Relaxed structures: amorphous Sb11Ge5Te84

A learned potential made each cell by melting and quenching, and set its density. DFT then relaxed only the atoms.

A cell of the glass (Ge4Sb8Te66), relaxed in r2SCAN-D3:
78
Lattice="14.0086 0 0 0 14.0086 0 0 0 14.0086" pbc="T T T"
Te 2.136 5.435 0.227
Te 8.147 5.435 0.584
Te 4.642 7.857 0.637
Te 7.401 8.287 1.044
Te 11.435 2.104 1.092
Te 0.955 13.149 1.23
Te 10.625 9.621 1.293
Te 10.771 12.368 1.384
Te 4.231 11.981 1.553
Te 6.092 1.913 1.741
Te 6.902 11.377 1.768
Te 12.294 6.064 2.08
Te 13.873 2.196 2.562
Te 9.689 5.279 2.889
Te 4.083 9.14 3.179
Te 13.992 11.043 3.291
Te 7.75 0.302 3.377
Te 1.913 7.418 3.589
Te 3.778 1.628 3.658
Te 6.058 5.578 3.751
Sb 3.363 4.679 3.927
Te 13.585 4.627 4.109
Sb 13.188 0.585 4.915
Te 2.156 11.479 4.929
Te 12.615 9.068 4.964
Te 8.186 8.442 5.207
Te 10.447 12.543 5.242
Te 6.011 12.341 5.332
Te 7.517 2.033 5.586
Ge 5.224 0.799 5.691
Te 11.13 2.399 6.004
Te 1.076 2.287 6.105
Te 10.802 6.701 6.275
Sb 6.335 6.484 6.38
Ge 1.917 7.414 6.405
Te 4.406 8.776 6.494
Te 3.27 4.95 6.746
Sb 12.052 10.93 6.968
Te 0.502 12.525 7.001
Ge 10.427 0.179 7.278
Te 8.351 9.952 7.493
Te 8.926 4.795 7.582
Te 4.315 11.964 7.637
Te 13.133 5.92 7.728
Te 4.126 0.71 8.047
Sb 12.974 3.088 8.318
Te 8.154 0.127 8.545
Te 0.806 9.679 8.524
Te 10.579 8.569 8.691
Te 12.341 13.842 9.025
Te 7.012 3.117 9.239
Te 4.335 8.563 9.321
Te 5.184 5.149 9.628
Te 1.824 7.411 9.885
Te 9.888 5.72 10.217
Te 1.422 3.923 10.383
Te 11.031 3.269 10.638
Te 1.208 11.566 10.725
Te 9.655 13.131 10.711
Te 1.791 1.108 10.826
Te 7.483 8.252 10.775
Te 11.33 10.279 11.14
Te 6.094 10.635 11.326
Sb 12.958 7.89 11.645
Te 6.221 1.501 11.753
Te 5.933 6.125 12.124
Te 2.445 9.989 12.583
Te 13.952 4.509 12.666
Te 12.451 1.06 12.798
Te 7.903 12.033 12.84
Ge 9.364 9.235 12.858
Te 10.718 6.746 13.004
Te 4.412 13.521 13.081
Te 4.248 3.724 13.434
Sb 12.891 12.312 13.477
Sb 2.338 1.406 13.571
Te 8.212 1.637 13.66
Te 0.242 8.929 13.925

A cell of the glass (Ge4Sb10Te69), relaxed in r2SCAN-D3:
83
Lattice="14.2943 0 0 0 14.2943 0 0 0 14.2943" pbc="T T T"
Te 0.383 2.686 0.008
Te 3.639 3.172 0.069
Ge 1.164 8.738 0.527
Sb 4.917 8.047 0.627
Sb 9.077 9.188 0.601
Te 6.829 10.876 0.748
Te 2.767 10.806 0.784
Te 11.956 14.068 0.864
Te 9.464 5.835 1.422
Te 12.252 6.186 1.473
Te 4.445 13.645 1.743
Te 0.274 0.105 1.832
Sb 6.839 1.09 1.944
Te 6.019 5.779 1.946
Te 9.76 2.25 2.129
Te 11.129 10.522 2.144
Te 13.316 3.971 2.822
Te 0.144 8.324 2.931
Sb 2.083 6.228 3.275
Te 7.415 9.035 3.315
Te 9.293 4.402 3.834
Te 7.753 13.399 3.762
Te 4.183 8.005 3.918
Sb 2.388 10.465 3.873
Te 13.935 12.075 3.944
Sb 10.291 0.311 4.223
Te 3.184 2.452 4.321
Te 5.881 3.154 4.256
Te 4.458 12.367 4.527
Te 9.697 9.894 4.571
Te 13.783 1.454 4.703
Te 11.559 7.003 5.083
Ge 13.237 4.98 5.296
Te 1.352 5.753 5.991
Sb 1.318 13.693 5.979
Te 13.566 10.094 6.136
Te 9.304 2.072 6.242
Sb 6.56 1.252 6.348
Te 5.934 10.355 6.313
Te 7.724 6.315 6.397
Te 1.863 10.756 6.847
Te 12.976 2.973 6.946
Te 8.192 11.722 6.927
Te 3.083 1.757 6.981
Ge 10.152 6.723 7.294
Te 11.501 13.05 7.265
Te 3.714 7.542 7.785
Te 14.107 7.778 8.018
Te 6.585 3.352 8.324
Te 13.984 13.757 8.339
Te 6.419 7.939 8.418
Te 10.087 9.125 8.385
Te 4.553 11.952 8.677
Te 10.815 4.826 8.95
Te 7.028 13.468 8.966
Te 10.108 0.397 9.09
Te 12.586 9.444 9.666
Te 2.894 3.286 10.093
Te 0.564 5.58 10.124
Te 5.285 1.821 10.216
Te 2.735 13.589 10.15
Sb 2.787 7.404 10.552
Te 8.839 5.72 10.682
Te 1.428 11.29 11.011
Te 4.677 5.371 11.114
Te 5.328 9.727 11.067
Te 11.085 13.042 11.174
Te 0.252 1.149 11.934
Te 8.43 1.752 12.079
Te 9.693 9.736 12.094
Te 10.643 7.138 12.269
Te 10.929 3.038 12.417
Te 6.719 11.937 12.352
Te 6.409 7.482 12.474
Ge 12.066 0.71 12.616
Te 13.873 4.952 12.672
Te 13.804 8.86 12.819
Te 3.947 0.606 13.479
Sb 1.09 12.72 13.499
Te 12.818 11.354 13.776
Te 8.362 14.023 13.959
Te 2.53 6.648 14.1
Te 6.442 3.91 14.24

A cell of the glass (Ge4Sb8Te66), relaxed in r2SCAN-D3:
78
Lattice="14.0086 0 0 0 14.0086 0 0 0 14.0086" pbc="T T T"
Te 4.517 2.967 0.291
Te 4.4 12.121 0.372
Te 0.151 13.948 0.37
Te 9.343 4.844 0.629
Te 11.131 8.797 0.603
Te 6.795 9.076 0.98
Te 10.025 0.673 1.118
Te 3.073 6.652 1.555
Te 3.134 1.56 2.326
Sb 2.888 10.918 2.43
Te 5.764 5.085 2.612
Te 13.559 7.401 2.578
Te 0.776 3.089 2.673
Te 11.744 4.029 2.948
Te 9.486 7.939 3.009
Te 6.106 13.72 3.014
Te 13.71 13.383 3.093
Te 7.881 11.592 3.237
Ge 11.195 0.123 3.319
Te 7.986 3.466 3.3
Te 4.984 9.173 3.305
Sb 1.75 5.537 3.863
Te 0.324 9.469 4.437
Sb 11.567 6.569 4.522
Te 4.202 3.812 4.613
Te 3.593 12.723 4.556
Te 10.065 12.239 4.741
Te 11.033 2.201 4.962
Te 7.538 7.316 5.113
Te 7.063 1.426 5.286
Te 3.092 8.373 5.486
Te 9.143 5.244 6.095
Sb 0.093 1.95 6.155
Te 12.884 12.517 6.381
Te 1.521 11.649 6.453
Te 3.023 1.595 6.759
Te 5.219 5.237 6.874
Te 12.908 8.561 6.88
Te 13.562 4.651 6.969
Te 6.57 12.903 6.964
Te 5.223 9.266 7.137
Te 8.873 9.434 7.262
Te 8.218 2.527 7.868
Te 1.775 7.186 8.011
Ge 9.452 6.976 8.096
Te 13.22 0.517 8.401
Te 8.672 13.839 8.519
Te 3.787 3.477 8.596
Te 4.298 12.978 8.918
Te 11.727 7.315 9.361
Te 3.862 8.443 9.392
Ge 13.277 4.46 9.605
Te 7.402 6.497 9.575
Te 9.742 10.411 9.733
Te 0.354 10.834 9.719
Sb 6.335 1.11 10.431
Te 5.878 11.139 10.376
Te 10.879 3.933 10.52
Te 0.508 2.344 10.624
Te 0.583 6.554 10.818
Te 1.895 12.763 10.995
Te 8.203 8.63 11.368
Te 11.171 13.751 11.351
Te 3.115 5.644 11.634
Te 3.87 1.575 11.927
Te 12.993 10.163 12.044
Te 8.357 2.158 12.21
Te 6.989 12.927 12.242
Sb 3.326 10.477 12.319
Sb 12.283 2.187 12.394
Te 10.882 6.513 12.75
Te 7.209 4.609 12.894
Te 5.2 7.923 13.091
Te 9.142 10.612 13.522
Te 13.401 5.18 13.583
Te 1.044 9.291 13.718
Sb 11.674 12.622 13.86
Ge 2.197 4.709 13.962

A cell of the glass (Ge4Sb8Te65), relaxed in r2SCAN-D3:
77
Lattice="13.9466 0 0 0 13.9466 0 0 0 13.9466" pbc="T T T"
Te 13.436 3.357 0.232
Te 3.581 7.16 0.235
Te 10.788 13.559 0.318
Te 11.182 10.353 0.37
Te 11.196 6.27 0.517
Te 8.981 8.344 0.547
Te 10.724 2.649 0.725
Te 1.311 10.687 0.696
Te 7.328 5.769 0.875
Te 0.917 6.756 1.082
Te 3.894 13.699 1.276
Te 6.826 10.184 1.422
Te 7.64 2.209 1.559
Te 7.679 13.197 1.782
Te 4.245 5.115 2.112
Sb 13.303 12.86 2.394
Sb 3.252 11.238 2.723
Te 11.933 10.45 3.081
Te 11.721 6.607 3.212
Sb 6.171 3.037 3.818
Te 12.264 3.277 3.807
Te 2.032 4.672 3.931
Sb 2.036 1.584 3.992
Te 1.884 8.549 4.014
Te 4.725 0.608 4.166
Te 4.754 7.663 4.222
Te 11.61 0.506 4.261
Te 9.82 4.835 4.519
Te 8.235 10.065 4.502
Te 1.4 12.466 4.505
Te 8.243 12.886 4.567
Te 7.525 6.68 4.807
Te 5.535 10.152 5.383
Te 8.173 2.438 5.766
Te 13.819 4.269 6.084
Te 13.09 7.017 6.138
Te 2.345 10.021 6.384
Te 12.33 10.567 6.393
Te 1.863 1.791 6.829
Te 4.837 4.649 7.118
Sb 12.776 13.778 7.087
Te 9.386 8.819 7.528
Sb 7.124 6.98 7.62
Te 6.529 1.314 7.759
Te 10.404 12.51 7.923
Te 2.885 13.347 8.062
Te 2.517 5.686 8.163
Te 6.559 12.308 8.241
Te 11.861 2.359 8.331
Te 3.774 8.4 8.398
Te 8.859 4.902 8.572
Sb 13.823 9.916 8.78
Te 12.88 6.746 8.898
Ge 6.068 3.6 9.421
Te 0.516 12.739 9.47
Ge 10.641 7.986 9.622
Te 4.453 10.974 9.587
Te 0.297 2.604 9.781
Te 9.831 0.512 9.957
Ge 7.86 12.831 10.539
Te 3.715 2.566 10.59
Te 11.697 10.148 10.735
Te 5.724 6.225 10.908
Te 9.364 6.103 11.029
Te 2.083 8.52 11.13
Sb 2.933 5.553 11.21
Te 8.239 10.428 11.461
Te 13.55 4.561 11.601
Te 7.787 2.591 11.736
Te 12.517 0.078 12.091
Te 6.449 0.018 12.424
Te 13.747 7.87 12.707
Ge 6.265 4.455 12.846
Te 5.82 10.727 12.8
Te 2.589 12.44 12.906
Te 3.98 3.201 13.396
Te 0.87 0.857 13.488

A cell of the glass (Ge4Sb10Te69), relaxed in r2SCAN-D3:
83
Lattice="14.2943 0 0 0 14.2943 0 0 0 14.2943" pbc="T T T"
Te 7.758 8.038 0.132
Te 14.103 8.964 0.219
Te 6.859 3.803 0.352
Te 4.691 0.224 0.53
Sb 9.036 0.307 0.768
Te 13.946 0.784 0.87
Te 13.282 6.324 1.135
Te 10.54 10.069 1.446
Te 11.1 3.942 1.705
Te 1.556 5.205 1.873
Te 5.666 10.415 1.932
Te 4.395 7.967 2.145
Te 6.884 1.541 2.186
Te 8.484 6.835 2.491
Te 2.081 12.117 2.474
Te 12.498 11.764 2.572
Te 10.631 1.499 2.896
Te 4.124 3.831 3.02
Te 2.756 1.396 3.09
Sb 0.089 2.384 3.287
Sb 0.338 9.957 3.316
Te 12.011 7.913 3.515
Sb 8.697 10.204 3.72
Ge 4.239 11.578 3.852
Te 6.137 6.812 4.045
Te 9.304 12.898 4.368
Te 5.573 13.768 4.491
Te 13.781 14.166 4.732
Te 1.795 7.067 4.76
Te 10.08 5.013 5.348
Te 12.97 5.9 5.256
Ge 11.668 11.918 5.425
Te 7.674 3.21 5.746
Sb 3.646 4.934 5.718
Te 10.66 9.338 5.693
Te 4.117 10.103 6.026
Te 1.198 3.549 6.091
Te 0.234 10.899 6.099
Te 11.647 2.733 6.501
Te 6.757 10.595 6.671
Sb 9.179 1.144 6.885
Te 4.955 2.232 6.938
Te 2.295 1.156 7.108
Te 1.18 8.476 7.206
Te 6.178 13.273 7.182
Te 13.282 0.451 7.555
Ge 12.843 7.349 7.691
Te 9.922 6.159 8.117
Te 6.172 6.832 8.219
Te 11.56 12.396 8.301
Te 3.512 6.268 8.683
Te 14.076 5.306 9.005
Te 2.335 12.919 9.049
Te 9.62 10.309 9.058
Sb 11.297 3.789 9.398
Te 7.229 4.445 9.432
Te 9.04 1.806 9.683
Sb 4.661 3.295 9.674
Te 4.372 11.037 9.983
Te 0.803 9.668 10.411
Te 9.635 7.647 10.707
Te 5.57 0.86 10.828
Te 1.571 2.437 10.754
Te 12.382 8.699 10.888
Ge 3.05 0.26 11.002
Te 13.182 1.136 10.964
Te 8.227 11.778 11.017
Te 14.282 12.292 11.067
Te 6.583 9.456 11.355
Te 3.006 7.294 11.496
Sb 13.594 6.264 11.682
Te 10.617 13.88 11.7
Te 10.989 5.2 12.105
Te 7.296 5.964 12.474
Te 4.183 5.04 12.781
Sb 4.508 11.091 12.811
Te 12.232 12.049 13.061
Te 8.811 2.413 13.241
Te 2.423 13.324 13.241
Te 1.795 3.661 13.486
Te 6.683 12.844 13.629
Te 12.459 2.678 13.774
Te 2.477 8.802 14.034

A cell of the glass (Ge4Sb8Te66), relaxed in r2SCAN-D3:
78
Lattice="14.0086 0 0 0 14.0086 0 0 0 14.0086" pbc="T T T"
Te 9.031 5.571 0.149
Te 12.617 13.437 0.081
Te 9.405 9.613 0.197
Te 8.464 13.806 0.343
Te 5.133 7.708 0.54
Ge 13.486 11.057 0.692
Te 4.558 3.537 0.86
Te 2.09 11.053 1.13
Te 1.014 6.796 1.422
Te 10.097 3.349 1.577
Te 5.408 11.287 1.899
Sb 13.654 1.439 2.025
Te 9.104 7.571 2.095
Te 10.134 11.439 2.242
Te 4.895 13.941 2.819
Te 7.666 3.058 2.938
Te 12.557 10.18 2.982
Sb 7.761 0.234 3.153
Te 11.163 0.769 3.428
Sb 3.36 5.021 3.437
Te 5.975 6.46 3.386
Te 1.422 13.847 3.472
Te 0.452 3.92 3.564
Te 1.491 9.467 3.978
Te 7.567 10.46 4.135
Te 4.477 2.7 4.641
Te 10.807 5.104 4.886
Sb 1.802 1.888 5.414
Te 7.215 5.259 5.607
Sb 4.407 8.456 5.591
Te 13.314 5.949 5.655
Te 9.749 9.239 5.728
Te 11.075 2.458 5.772
Te 12.618 12.27 5.786
Te 2.59 6.203 6.088
Te 5.78 11.13 6.145
Te 0.931 10.776 6.349
Te 9.366 13.169 6.454
Te 6.784 0.127 6.71
Te 3.273 13.777 6.999
Te 6.585 7.427 7.285
Te 13.276 0.526 7.402
Te 12.322 7.896 7.587
Te 8.964 10.716 7.921
Te 2.922 8.886 8.126
Te 7.638 2.494 8.181
Te 3.824 4.343 8.181
Te 8.998 5.731 8.754
Te 11.356 3.811 8.875
Te 11.775 11.356 9.078
Te 0.107 3.071 9.295
Ge 4.803 6.609 9.268
Te 4.165 11.085 9.31
Te 2.677 0.805 9.443
Sb 9.745 1.092 9.39
Te 0.07 13.049 9.747
Te 13.547 6.895 9.863
Te 9.773 7.986 10.129
Te 8.056 12.853 10.442
Te 4.58 2.864 10.532
Te 0.632 9.274 10.893
Te 6.54 5.123 11.047
Te 4.841 9.577 11.529
Te 10.427 11.666 11.495
Te 13.435 1.729 11.712
Te 9.543 2.696 11.701
Te 2.512 5.868 11.762
Te 7.862 7.813 12.103
Te 2.172 12.451 12.61
Te 4.645 13.719 12.599
Te 12.538 9.405 12.829
Te 7.232 1.883 12.917
Te 12.664 4.136 13.026
Ge 4.803 5.52 13.086
Sb 6.539 11.694 13.2
Sb 2.478 8.38 13.392
Ge 1.051 4.802 13.741
Te 2.189 2.44 13.925
